Relaxed structures from a DFT study of N at the Σ11 (113)[1-10] symmetric tilt grain boundary in fcc Ir

They can include metastable forms and reference structures, such as a clean host or a free molecule. Learned potentials proposed many of the starting structures, and made any amorphous part.

A periodic cell (154 Ir and 1 N atoms), relaxed in r2SCAN with the first 21 atoms held:
155
Lattice="9.5158 -4.5086 0 0 9.0173 0 0 0 25.7641" pbc="T T T"
Ir 7.477 -2.276 0
Ir 0.68 2.233 0
Ir 3.399 2.233 0
Ir 6.117 2.233 0
Ir 8.836 2.233 0
Ir 2.039 6.741 0
Ir 4.758 6.741 0
Ir 2.039 0.203 1.291
Ir 4.758 0.203 1.291
Ir 7.477 0.203 1.291
Ir 0.68 4.712 1.291
Ir 3.399 4.712 1.291
Ir 6.117 4.712 1.291
Ir 8.836 4.712 1.291
Ir 2.039 0.203 24.473
Ir 4.758 0.203 24.473
Ir 7.477 0.203 24.473
Ir 0.68 4.712 24.473
Ir 3.399 4.712 24.473
Ir 6.117 4.712 24.473
Ir 8.836 4.712 24.473
Ir 6.123 -1.838 2.33
Ir 8.838 -1.836 2.34
Ir 2.041 2.673 2.338
Ir 4.76 2.673 2.34
Ir 7.474 2.671 2.331
Ir 0.68 7.18 2.337
Ir 3.403 7.18 2.336
Ir 0.679 0.626 3.549
Ir 3.398 0.626 3.549
Ir 6.115 0.628 3.549
Ir 8.835 0.626 3.548
Ir 2.038 5.133 3.549
Ir 4.758 5.135 3.549
Ir 7.477 5.137 3.55
Ir 4.765 -1.432 4.672
Ir 7.475 -1.427 4.689
Ir 0.678 3.078 4.684
Ir 3.399 3.078 4.685
Ir 6.117 3.081 4.688
Ir 8.826 3.077 4.671
Ir 2.038 7.585 4.677
Ir 2.041 1.029 5.849
Ir 0.678 5.54 5.848
Ir 3.402 5.54 5.847
Ir 8.834 -3.473 5.851
Ir 4.763 1.036 5.852
Ir 7.479 1.039 5.856
Ir 6.117 5.547 5.856
Ir 3.427 -1.019 6.969
Ir 6.127 -1.005 6.994
Ir 8.834 -1.007 7.003
Ir 2.038 3.484 6.996
Ir 4.758 3.501 7.005
Ir 7.465 3.504 6.996
Ir 0.649 7.998 6.97
Ir 2.041 5.933 8.149
Ir 7.48 -3.053 8.181
Ir 0.677 1.457 8.174
Ir 3.403 1.456 8.175
Ir 6.116 1.455 8.181
Ir 8.829 1.463 8.174
Ir 4.766 5.971 8.174
Ir 2.04 -0.702 9.125
Ir 4.776 -0.605 9.306
Ir 7.488 -0.6 9.317
Ir 0.664 3.939 9.304
Ir 3.416 3.939 9.305
Ir 6.109 3.909 9.317
Ir 8.82 3.904 9.307
Ir 6.112 -2.651 10.535
Ir 8.826 -2.654 10.536
Ir 4.763 1.854 10.536
Ir 7.478 1.858 10.537
Ir 2.038 2.095 10.499
Ir 0.667 6.376 10.535
Ir 3.407 6.376 10.536
N 2.038 0.221 10.799
Ir 6.164 -0.177 11.59
Ir 8.842 -0.187 11.599
Ir 4.752 4.323 11.599
Ir 7.429 4.33 11.588
Ir 2.038 4.398 11.617
Ir 3.599 -0.255 11.772
Ir 0.478 8.764 11.772
Ir 7.493 -2.225 12.89
Ir 8.805 2.214 12.928
Ir 0.68 2.308 12.902
Ir 3.403 2.307 12.902
Ir 6.106 2.283 12.89
Ir 4.796 6.724 12.926
Ir 2.042 6.802 12.914
Ir 6.122 -0.213 14.189
Ir 8.838 -0.215 14.197
Ir 2.042 4.315 14.187
Ir 4.762 4.293 14.197
Ir 7.478 4.296 14.189
Ir 0.679 -0.197 14.255
Ir 3.403 -0.197 14.255
Ir 6.119 -2.677 15.242
Ir 2.04 1.85 15.243
Ir 7.476 1.832 15.241
Ir 8.829 -2.674 15.254
Ir 4.767 1.835 15.254
Ir 0.677 6.348 15.256
Ir 3.402 6.349 15.256
Ir 2.042 -0.628 16.482
Ir 4.768 -0.623 16.473
Ir 7.476 -0.62 16.461
Ir 0.681 3.89 16.457
Ir 3.4 3.89 16.456
Ir 6.121 3.888 16.46
Ir 8.83 3.885 16.473
Ir 7.478 -3.071 17.597
Ir 0.679 1.437 17.596
Ir 3.4 1.437 17.596
Ir 6.118 1.438 17.597
Ir 8.833 1.436 17.597
Ir 2.039 5.942 17.601
Ir 4.762 5.944 17.596
Ir 3.403 -1.027 18.774
Ir 6.121 -1.026 18.769
Ir 8.837 -1.026 18.763
Ir 2.04 3.481 18.762
Ir 4.759 3.483 18.763
Ir 7.475 3.482 18.769
Ir 0.677 7.99 18.774
Ir 8.839 -3.484 19.915
Ir 2.041 1.023 19.912
Ir 4.759 1.024 19.915
Ir 7.478 1.024 19.913
Ir 0.681 5.532 19.912
Ir 3.401 5.532 19.912
Ir 6.12 5.533 19.913
Ir 4.762 -1.44 21.084
Ir 7.481 -1.439 21.082
Ir 0.682 3.07 21.081
Ir 3.4 3.07 21.08
Ir 6.117 3.07 21.082
Ir 8.836 3.069 21.085
Ir 2.041 7.577 21.083
Ir 0.681 0.618 22.215
Ir 3.4 0.619 22.215
Ir 6.118 0.618 22.216
Ir 8.838 0.619 22.215
Ir 2.04 5.127 22.213
Ir 4.758 5.126 22.215
Ir 7.478 5.127 22.216
Ir 6.12 -1.84 23.427
Ir 8.838 -1.839 23.428
Ir 2.041 2.669 23.428
Ir 4.76 2.669 23.428
Ir 7.479 2.669 23.427
Ir 0.682 7.178 23.428
Ir 3.401 7.178 23.429

A periodic cell (153 Ir and 1 N atoms), relaxed in r2SCAN with the first 21 atoms held:
154
Lattice="9.5158 -4.5086 0 0 9.0173 0 0 0 25.7641" pbc="T T T"
Ir 7.477 -2.276 0
Ir 0.68 2.233 0
Ir 3.399 2.233 0
Ir 6.117 2.233 0
Ir 8.836 2.233 0
Ir 2.039 6.741 0
Ir 4.758 6.741 0
Ir 2.039 0.203 1.291
Ir 4.758 0.203 1.291
Ir 7.477 0.203 1.291
Ir 0.68 4.712 1.291
Ir 3.399 4.712 1.291
Ir 6.117 4.712 1.291
Ir 8.836 4.712 1.291
Ir 2.039 0.203 24.473
Ir 4.758 0.203 24.473
Ir 7.477 0.203 24.473
Ir 0.68 4.712 24.473
Ir 3.399 4.712 24.473
Ir 6.117 4.712 24.473
Ir 8.836 4.712 24.473
Ir 6.123 -1.835 2.346
Ir 8.84 -1.835 2.344
Ir 2.044 2.672 2.342
Ir 4.764 2.673 2.341
Ir 7.479 2.674 2.347
Ir 0.684 7.181 2.341
Ir 3.405 7.182 2.346
Ir 0.683 0.625 3.555
Ir 3.402 0.627 3.556
Ir 6.118 0.628 3.554
Ir 8.838 0.628 3.558
Ir 2.044 5.135 3.559
Ir 4.763 5.136 3.556
Ir 7.481 5.136 3.556
Ir 4.769 -1.428 4.702
Ir 7.491 -1.427 4.709
Ir 0.687 3.079 4.689
Ir 3.404 3.081 4.694
Ir 6.116 3.082 4.707
Ir 8.842 3.08 4.694
Ir 2.047 7.589 4.697
Ir 8.847 -3.47 5.86
Ir 2.05 1.039 5.864
Ir 4.764 1.038 5.863
Ir 7.482 1.036 5.862
Ir 0.689 5.544 5.863
Ir 3.41 5.546 5.868
Ir 6.13 5.546 5.866
Ir 3.414 -1.009 7.016
Ir 6.13 -1.007 7.024
Ir 8.845 -1.007 7.019
Ir 2.055 3.5 7.017
Ir 4.771 3.502 7.019
Ir 7.485 3.501 7.015
Ir 0.69 8.006 7.007
Ir 7.496 -3.06 8.195
Ir 6.124 1.441 8.194
Ir 0.698 1.465 8.179
Ir 3.411 1.466 8.185
Ir 8.842 1.454 8.182
Ir 2.065 5.963 8.2
Ir 4.78 5.957 8.191
Ir 2.06 -0.594 9.321
Ir 4.774 -0.596 9.331
Ir 7.522 -0.595 9.349
Ir 0.721 3.901 9.305
Ir 3.392 3.911 9.348
Ir 6.129 3.902 9.329
Ir 8.853 3.923 9.316
Ir 0.678 6.423 10.433
Ir 6.133 -2.646 10.543
Ir 8.875 -2.621 10.538
Ir 2.051 1.883 10.545
Ir 4.742 1.869 10.546
Ir 7.482 1.858 10.533
Ir 3.425 6.36 10.506
Ir 0.683 -0.166 11.586
Ir 3.401 -0.184 11.597
Ir 6.164 -0.187 11.59
Ir 4.747 4.316 11.577
Ir 7.484 4.335 11.586
Ir 9.065 -0.12 11.654
N 1.371 4.933 12.398
Ir 1.982 6.755 12.788
Ir 7.47 -2.233 12.882
Ir 0.648 2.185 12.893
Ir 3.406 2.258 12.856
Ir 6.115 2.268 12.872
Ir 8.796 2.315 12.882
Ir 4.737 6.761 12.862
Ir 1.995 4.223 14.046
Ir 4.715 4.282 14.148
Ir 0.669 -0.231 14.178
Ir 3.381 -0.24 14.165
Ir 6.1 -0.223 14.166
Ir 8.792 -0.25 14.216
Ir 7.452 4.294 14.173
Ir 6.095 -2.687 15.217
Ir 8.821 -2.692 15.238
Ir 2.037 1.821 15.208
Ir 4.741 1.83 15.222
Ir 7.452 1.825 15.221
Ir 0.655 6.335 15.241
Ir 3.388 6.327 15.228
Ir 2.027 -0.637 16.428
Ir 4.738 -0.636 16.43
Ir 7.452 -0.64 16.446
Ir 0.682 3.87 16.439
Ir 3.374 3.874 16.431
Ir 6.091 3.873 16.43
Ir 8.82 3.873 16.438
Ir 7.46 -3.092 17.576
Ir 0.669 1.416 17.578
Ir 3.387 1.42 17.573
Ir 6.101 1.418 17.573
Ir 8.824 1.418 17.573
Ir 2.026 5.927 17.567
Ir 4.742 5.927 17.566
Ir 3.388 -1.04 18.746
Ir 8.829 -1.039 18.739
Ir 2.032 3.469 18.741
Ir 7.467 3.469 18.743
Ir 0.67 7.977 18.744
Ir 6.104 -1.039 18.753
Ir 4.751 3.467 18.752
Ir 8.829 -3.494 19.897
Ir 2.033 1.015 19.896
Ir 4.749 1.013 19.898
Ir 7.47 1.013 19.893
Ir 0.673 5.524 19.896
Ir 3.39 5.522 19.895
Ir 6.106 5.523 19.892
Ir 4.752 -1.447 21.071
Ir 7.473 -1.447 21.064
Ir 0.677 3.061 21.067
Ir 3.394 3.061 21.07
Ir 6.11 3.062 21.062
Ir 8.831 3.061 21.066
Ir 2.035 7.569 21.068
Ir 0.676 0.613 22.206
Ir 3.395 0.612 22.208
Ir 6.114 0.612 22.206
Ir 8.833 0.612 22.205
Ir 2.035 5.12 22.204
Ir 4.755 5.121 22.206
Ir 7.475 5.121 22.205
Ir 6.116 -1.841 23.421
Ir 8.835 -1.842 23.419
Ir 2.038 2.668 23.421
Ir 4.758 2.667 23.422
Ir 7.474 2.667 23.417
Ir 0.677 7.175 23.419
Ir 3.399 7.175 23.422

A slab (154 Ir and 1 N atoms), relaxed in r2SCAN with the first 21 atoms held:
155
Lattice="9.5158 -4.5086 0 0 9.0173 0 0 0 37.1" pbc="T T F"
Ir 2.036 0.199 17.839
Ir 4.755 0.199 17.839
Ir 7.474 0.199 17.839
Ir 0.677 4.708 17.839
Ir 3.396 4.707 17.839
Ir 6.114 4.707 17.839
Ir 8.833 4.707 17.839
Ir 7.474 -2.278 19.133
Ir 0.677 2.231 19.133
Ir 3.396 2.231 19.133
Ir 6.114 2.231 19.133
Ir 8.833 2.231 19.133
Ir 2.036 6.739 19.133
Ir 4.755 6.739 19.133
Ir 2.036 0.206 20.416
Ir 4.755 0.206 20.416
Ir 7.474 0.206 20.416
Ir 0.677 4.715 20.416
Ir 3.396 4.715 20.416
Ir 6.114 4.715 20.416
Ir 8.833 4.715 20.416
N 2.037 2.217 5.226
Ir 0.59 2.256 6.341
Ir 3.482 2.258 6.341
Ir 4.752 -2.21 6.479
Ir 7.472 -2.206 6.484
Ir 6.118 2.302 6.484
Ir 8.838 2.299 6.478
Ir 2.035 6.811 6.471
Ir 0.666 -0.202 7.445
Ir 3.404 -0.202 7.445
Ir 6.11 -0.195 7.397
Ir 8.822 -0.192 7.43
Ir 4.764 4.316 7.429
Ir 7.473 4.314 7.399
Ir 2.036 4.336 7.49
Ir 8.848 -2.68 8.636
Ir 4.741 1.827 8.636
Ir 6.114 -2.699 8.659
Ir 2.036 1.819 8.655
Ir 7.473 1.809 8.658
Ir 0.68 6.324 8.652
Ir 3.393 6.325 8.652
Ir 2.036 -0.614 9.793
Ir 4.764 -0.611 9.798
Ir 7.473 -0.626 9.797
Ir 0.673 3.888 9.79
Ir 3.4 3.887 9.791
Ir 6.117 3.882 9.798
Ir 8.825 3.898 9.796
Ir 0.672 1.432 10.933
Ir 3.398 1.433 10.933
Ir 8.834 1.43 10.944
Ir 2.036 5.936 10.944
Ir 4.752 5.939 10.945
Ir 7.46 -3.08 10.959
Ir 6.125 1.43 10.959
Ir 3.393 -1.026 12.095
Ir 6.11 -1.028 12.099
Ir 8.83 -1.027 12.099
Ir 2.035 3.481 12.098
Ir 4.756 3.481 12.099
Ir 7.476 3.481 12.099
Ir 0.677 7.992 12.095
Ir 8.84 -3.481 13.268
Ir 2.036 1.025 13.274
Ir 4.748 1.026 13.268
Ir 7.473 1.022 13.274
Ir 0.678 5.534 13.275
Ir 3.395 5.534 13.276
Ir 6.115 5.531 13.274
Ir 4.754 -1.438 14.427
Ir 7.472 -1.44 14.43
Ir 0.676 3.07 14.427
Ir 3.395 3.07 14.426
Ir 6.114 3.068 14.431
Ir 8.832 3.07 14.427
Ir 2.036 7.579 14.426
Ir 0.676 0.617 15.576
Ir 3.394 0.617 15.577
Ir 6.113 0.616 15.577
Ir 8.83 0.617 15.574
Ir 2.035 5.126 15.577
Ir 4.757 5.126 15.575
Ir 7.473 5.125 15.577
Ir 6.116 -1.842 16.788
Ir 8.835 -1.841 16.788
Ir 2.037 2.668 16.788
Ir 4.756 2.667 16.787
Ir 7.475 2.668 16.787
Ir 0.678 7.176 16.788
Ir 3.397 7.175 16.787
Ir 6.114 -1.836 21.468
Ir 8.833 -1.836 21.468
Ir 2.036 2.672 21.468
Ir 4.755 2.672 21.469
Ir 7.474 2.672 21.469
Ir 0.677 7.181 21.469
Ir 3.395 7.181 21.468
Ir 0.677 0.623 22.691
Ir 3.395 0.623 22.691
Ir 6.114 0.623 22.69
Ir 8.833 0.623 22.69
Ir 2.036 5.132 22.691
Ir 4.755 5.131 22.691
Ir 7.474 5.132 22.69
Ir 4.755 -1.432 23.815
Ir 7.474 -1.432 23.815
Ir 0.677 3.076 23.816
Ir 3.396 3.076 23.816
Ir 6.115 3.076 23.815
Ir 8.833 3.076 23.815
Ir 2.036 7.585 23.816
Ir 8.833 -3.48 25.005
Ir 2.036 1.029 25.005
Ir 4.755 1.029 25.005
Ir 7.474 1.029 25.005
Ir 0.677 5.537 25.005
Ir 3.396 5.537 25.005
Ir 6.114 5.537 25.005
Ir 3.394 -1.022 26.151
Ir 6.113 -1.022 26.151
Ir 8.832 -1.022 26.151
Ir 2.035 3.487 26.151
Ir 4.754 3.487 26.151
Ir 7.472 3.487 26.151
Ir 0.676 7.996 26.151
Ir 7.474 -3.069 27.312
Ir 0.677 1.44 27.312
Ir 3.396 1.44 27.312
Ir 6.115 1.44 27.312
Ir 8.833 1.44 27.312
Ir 2.037 5.949 27.312
Ir 4.755 5.948 27.312
Ir 2.036 -0.64 28.427
Ir 4.755 -0.64 28.427
Ir 7.474 -0.64 28.427
Ir 0.677 3.869 28.427
Ir 3.396 3.869 28.427
Ir 6.115 3.869 28.427
Ir 8.834 3.869 28.427
Ir 6.112 -2.63 29.717
Ir 8.831 -2.63 29.716
Ir 2.034 1.878 29.716
Ir 4.753 1.878 29.716
Ir 7.472 1.878 29.717
Ir 0.675 6.387 29.716
Ir 3.393 6.387 29.716
Ir 0.677 -0.146 30.604
Ir 3.396 -0.146 30.604
Ir 6.115 -0.146 30.604
Ir 8.833 -0.146 30.604
Ir 2.036 4.362 30.604
Ir 4.755 4.362 30.604
Ir 7.474 4.362 30.604

A slab (154 Ir and 1 N atoms), relaxed in r2SCAN with the first 21 atoms held:
155
Lattice="9.5158 -4.5086 0 0 9.0173 0 0 0 37.1" pbc="T T F"
Ir 2.036 0.199 17.839
Ir 4.755 0.199 17.839
Ir 7.474 0.199 17.839
Ir 0.677 4.708 17.839
Ir 3.396 4.707 17.839
Ir 6.114 4.707 17.839
Ir 8.833 4.707 17.839
Ir 7.474 -2.278 19.133
Ir 0.677 2.231 19.133
Ir 3.396 2.231 19.133
Ir 6.114 2.231 19.133
Ir 8.833 2.231 19.133
Ir 2.036 6.739 19.133
Ir 4.755 6.739 19.133
Ir 2.036 0.206 20.416
Ir 4.755 0.206 20.416
Ir 7.474 0.206 20.416
Ir 0.677 4.715 20.416
Ir 3.396 4.715 20.416
Ir 6.114 4.715 20.416
Ir 8.833 4.715 20.416
N 2.041 3.265 5.674
Ir 0.606 2.24 6.399
Ir 3.469 2.235 6.397
Ir 4.756 -2.198 6.481
Ir 7.465 -2.203 6.482
Ir 6.123 2.305 6.482
Ir 8.831 2.312 6.481
Ir 2.036 6.858 6.466
Ir 0.664 -0.18 7.418
Ir 3.404 -0.18 7.418
Ir 6.106 -0.186 7.407
Ir 8.777 -0.17 7.445
Ir 4.808 4.339 7.448
Ir 7.479 4.323 7.407
Ir 2.036 4.366 7.37
Ir 0.686 6.314 8.64
Ir 3.385 6.315 8.641
Ir 6.111 -2.695 8.664
Ir 8.853 -2.671 8.653
Ir 2.035 1.802 8.683
Ir 4.734 1.838 8.653
Ir 7.477 1.814 8.663
Ir 2.036 -0.62 9.799
Ir 4.754 -0.616 9.794
Ir 7.466 -0.619 9.809
Ir 0.679 3.889 9.783
Ir 3.393 3.889 9.783
Ir 6.124 3.889 9.808
Ir 8.834 3.894 9.794
Ir 7.468 -3.074 10.95
Ir 0.673 1.433 10.943
Ir 3.397 1.435 10.942
Ir 6.117 1.435 10.949
Ir 8.836 1.439 10.942
Ir 2.035 5.937 10.941
Ir 4.75 5.947 10.942
Ir 3.393 -1.025 12.099
Ir 6.11 -1.024 12.1
Ir 8.832 -1.022 12.097
Ir 2.035 3.482 12.099
Ir 4.754 3.486 12.098
Ir 7.475 3.484 12.1
Ir 0.676 7.991 12.099
Ir 8.837 -3.482 13.271
Ir 2.036 1.025 13.275
Ir 4.751 1.026 13.271
Ir 7.474 1.025 13.274
Ir 0.678 5.533 13.274
Ir 3.394 5.533 13.274
Ir 6.114 5.533 13.275
Ir 4.754 -1.436 14.427
Ir 7.473 -1.437 14.427
Ir 0.675 3.071 14.427
Ir 3.395 3.072 14.426
Ir 6.113 3.071 14.427
Ir 8.833 3.072 14.426
Ir 2.035 7.58 14.428
Ir 0.675 0.618 15.576
Ir 3.395 0.618 15.577
Ir 6.114 0.617 15.577
Ir 8.831 0.619 15.576
Ir 2.035 5.126 15.578
Ir 4.755 5.128 15.575
Ir 7.473 5.126 15.578
Ir 6.117 -1.841 16.786
Ir 8.834 -1.841 16.787
Ir 2.038 2.667 16.79
Ir 4.756 2.667 16.787
Ir 7.474 2.667 16.786
Ir 0.678 7.176 16.789
Ir 3.396 7.175 16.79
Ir 6.114 -1.836 21.468
Ir 8.833 -1.836 21.468
Ir 2.036 2.672 21.468
Ir 4.755 2.672 21.468
Ir 7.473 2.672 21.468
Ir 0.677 7.181 21.468
Ir 3.395 7.181 21.468
Ir 0.677 0.623 22.691
Ir 3.396 0.623 22.691
Ir 6.114 0.623 22.69
Ir 8.833 0.623 22.69
Ir 2.036 5.132 22.691
Ir 4.755 5.132 22.691
Ir 7.473 5.132 22.69
Ir 4.755 -1.432 23.815
Ir 7.474 -1.432 23.815
Ir 0.677 3.077 23.815
Ir 3.396 3.076 23.815
Ir 6.115 3.077 23.815
Ir 8.834 3.077 23.815
Ir 2.036 7.585 23.815
Ir 8.833 -3.48 25.005
Ir 2.036 1.029 25.005
Ir 4.755 1.029 25.004
Ir 7.474 1.029 25.004
Ir 0.677 5.538 25.004
Ir 3.396 5.538 25.004
Ir 6.114 5.538 25.004
Ir 3.394 -1.021 26.151
Ir 6.113 -1.021 26.151
Ir 8.832 -1.021 26.151
Ir 2.035 3.487 26.151
Ir 4.754 3.487 26.151
Ir 7.473 3.487 26.151
Ir 0.676 7.996 26.151
Ir 7.474 -3.068 27.312
Ir 0.677 1.44 27.312
Ir 3.396 1.44 27.312
Ir 6.115 1.44 27.312
Ir 8.834 1.44 27.312
Ir 2.037 5.949 27.312
Ir 4.756 5.949 27.312
Ir 2.037 -0.64 28.427
Ir 4.755 -0.64 28.427
Ir 7.474 -0.64 28.427
Ir 0.677 3.869 28.427
Ir 3.396 3.869 28.427
Ir 6.115 3.869 28.427
Ir 8.834 3.869 28.427
Ir 6.113 -2.63 29.716
Ir 8.831 -2.63 29.716
Ir 2.034 1.879 29.716
Ir 4.753 1.879 29.716
Ir 7.472 1.879 29.716
Ir 0.675 6.387 29.716
Ir 3.394 6.387 29.716
Ir 0.677 -0.146 30.603
Ir 3.396 -0.146 30.603
Ir 6.115 -0.146 30.603
Ir 8.834 -0.146 30.603
Ir 2.037 4.363 30.603
Ir 4.756 4.363 30.603
Ir 7.474 4.363 30.603

A slab (154 Ir and 1 N atoms), relaxed in r2SCAN with the first 21 atoms held:
155
Lattice="9.5158 -4.5086 0 0 9.0173 0 0 0 37.1" pbc="T T F"
Ir 2.036 0.199 17.839
Ir 4.755 0.199 17.839
Ir 7.474 0.199 17.839
Ir 0.677 4.708 17.839
Ir 3.396 4.707 17.839
Ir 6.114 4.707 17.839
Ir 8.833 4.707 17.839
Ir 7.474 -2.278 19.133
Ir 0.677 2.231 19.133
Ir 3.396 2.231 19.133
Ir 6.114 2.231 19.133
Ir 8.833 2.231 19.133
Ir 2.036 6.739 19.133
Ir 4.755 6.739 19.133
Ir 2.036 0.206 20.416
Ir 4.755 0.206 20.416
Ir 7.474 0.206 20.416
Ir 0.677 4.715 20.416
Ir 3.396 4.715 20.416
Ir 6.114 4.715 20.416
Ir 8.833 4.715 20.416
Ir 4.755 -2.201 6.493
Ir 7.473 -2.201 6.493
Ir 0.677 2.308 6.493
Ir 3.395 2.308 6.493
Ir 6.114 2.308 6.493
Ir 8.833 2.307 6.493
Ir 2.036 6.816 6.493
Ir 0.674 -0.179 7.389
Ir 3.393 -0.179 7.389
Ir 6.111 -0.179 7.389
Ir 8.83 -0.179 7.389
Ir 2.034 4.33 7.389
Ir 4.752 4.33 7.389
Ir 7.471 4.329 7.39
Ir 6.114 -2.695 8.666
Ir 8.833 -2.695 8.666
Ir 2.036 1.813 8.666
Ir 4.754 1.813 8.666
Ir 7.473 1.813 8.666
Ir 0.676 6.322 8.666
Ir 3.395 6.322 8.666
Ir 2.037 -0.616 9.792
Ir 4.756 -0.615 9.792
Ir 7.475 -0.616 9.792
Ir 0.678 3.893 9.792
Ir 3.397 3.893 9.792
Ir 6.115 3.893 9.792
Ir 8.834 3.893 9.792
Ir 7.473 -3.076 10.943
Ir 0.675 1.433 10.943
Ir 3.394 1.433 10.943
Ir 6.113 1.433 10.943
Ir 8.832 1.433 10.943
Ir 2.035 5.942 10.943
Ir 4.754 5.942 10.943
Ir 3.394 -1.026 12.098
Ir 6.113 -1.026 12.098
Ir 8.832 -1.026 12.098
Ir 2.035 3.482 12.098
Ir 4.754 3.482 12.098
Ir 7.473 3.482 12.098
Ir 0.676 7.991 12.097
Ir 8.833 -3.484 13.276
Ir 2.036 1.025 13.276
Ir 4.755 1.025 13.275
Ir 7.474 1.025 13.276
Ir 0.677 5.534 13.275
Ir 3.395 5.533 13.275
Ir 6.114 5.534 13.275
Ir 4.754 -1.438 14.424
Ir 7.473 -1.438 14.425
Ir 0.676 3.071 14.425
Ir 3.395 3.071 14.425
Ir 6.114 3.071 14.424
Ir 8.833 3.071 14.426
Ir 2.035 7.579 14.426
Ir 0.676 0.618 15.578
Ir 3.395 0.618 15.578
Ir 6.113 0.618 15.578
Ir 8.832 0.617 15.578
Ir 2.035 5.126 15.578
Ir 4.754 5.126 15.578
Ir 7.473 5.126 15.578
Ir 6.115 -1.841 16.787
Ir 8.834 -1.841 16.788
Ir 2.037 2.667 16.788
Ir 4.756 2.667 16.787
Ir 7.474 2.667 16.788
Ir 0.678 7.176 16.786
Ir 3.397 7.176 16.788
Ir 6.115 -1.837 21.47
Ir 8.833 -1.837 21.47
Ir 2.036 2.671 21.47
Ir 4.755 2.671 21.47
Ir 7.472 2.672 21.475
Ir 0.677 7.18 21.469
Ir 3.398 7.182 21.473
Ir 0.677 0.623 22.69
Ir 3.395 0.623 22.688
Ir 6.113 0.621 22.686
Ir 8.834 0.622 22.689
Ir 2.036 5.131 22.69
Ir 4.755 5.129 22.685
Ir 7.474 5.131 22.688
Ir 4.757 -1.434 23.817
Ir 7.482 -1.429 23.824
Ir 0.677 3.077 23.817
Ir 3.389 3.078 23.824
Ir 6.113 3.075 23.817
Ir 8.835 3.077 23.815
Ir 2.035 7.586 23.815
Ir 8.834 -3.478 25.007
Ir 2.035 1.03 25.007
Ir 4.753 1.028 25.003
Ir 7.472 1.029 25.003
Ir 0.677 5.537 25.004
Ir 3.398 5.538 25.004
Ir 6.117 5.537 25.004
Ir 3.392 -1.024 26.149
Ir 6.101 -1.026 26.134
Ir 4.766 3.484 26.134
Ir 7.475 3.485 26.149
Ir 0.676 7.99 26.15
Ir 8.828 -1.022 26.161
Ir 2.039 3.488 26.161
Ir 7.465 -3.062 27.307
Ir 0.676 1.443 27.309
Ir 3.405 1.445 27.305
Ir 6.112 1.43 27.306
Ir 8.829 1.436 27.313
Ir 2.041 5.943 27.313
Ir 4.757 5.938 27.306
Ir 2.034 -0.635 28.44
Ir 4.756 -0.643 28.433
Ir 0.678 3.876 28.437
Ir 6.116 3.865 28.434
Ir 8.837 3.872 28.44
Ir 7.489 -0.624 28.456
Ir 3.383 3.883 28.456
Ir 0.677 6.395 29.613
Ir 8.823 -2.654 29.657
Ir 6.115 -2.645 29.707
Ir 2.046 1.855 29.657
Ir 4.751 1.862 29.708
Ir 7.462 1.865 29.673
Ir 3.406 6.374 29.676
Ir 3.392 -0.155 30.617
Ir 6.112 -0.151 30.612
Ir 0.676 -0.149 30.624
Ir 4.759 4.358 30.611
Ir 7.478 4.355 30.617
Ir 8.746 -0.195 30.755
Ir 2.123 4.316 30.754
N 0.677 4.274 31.869
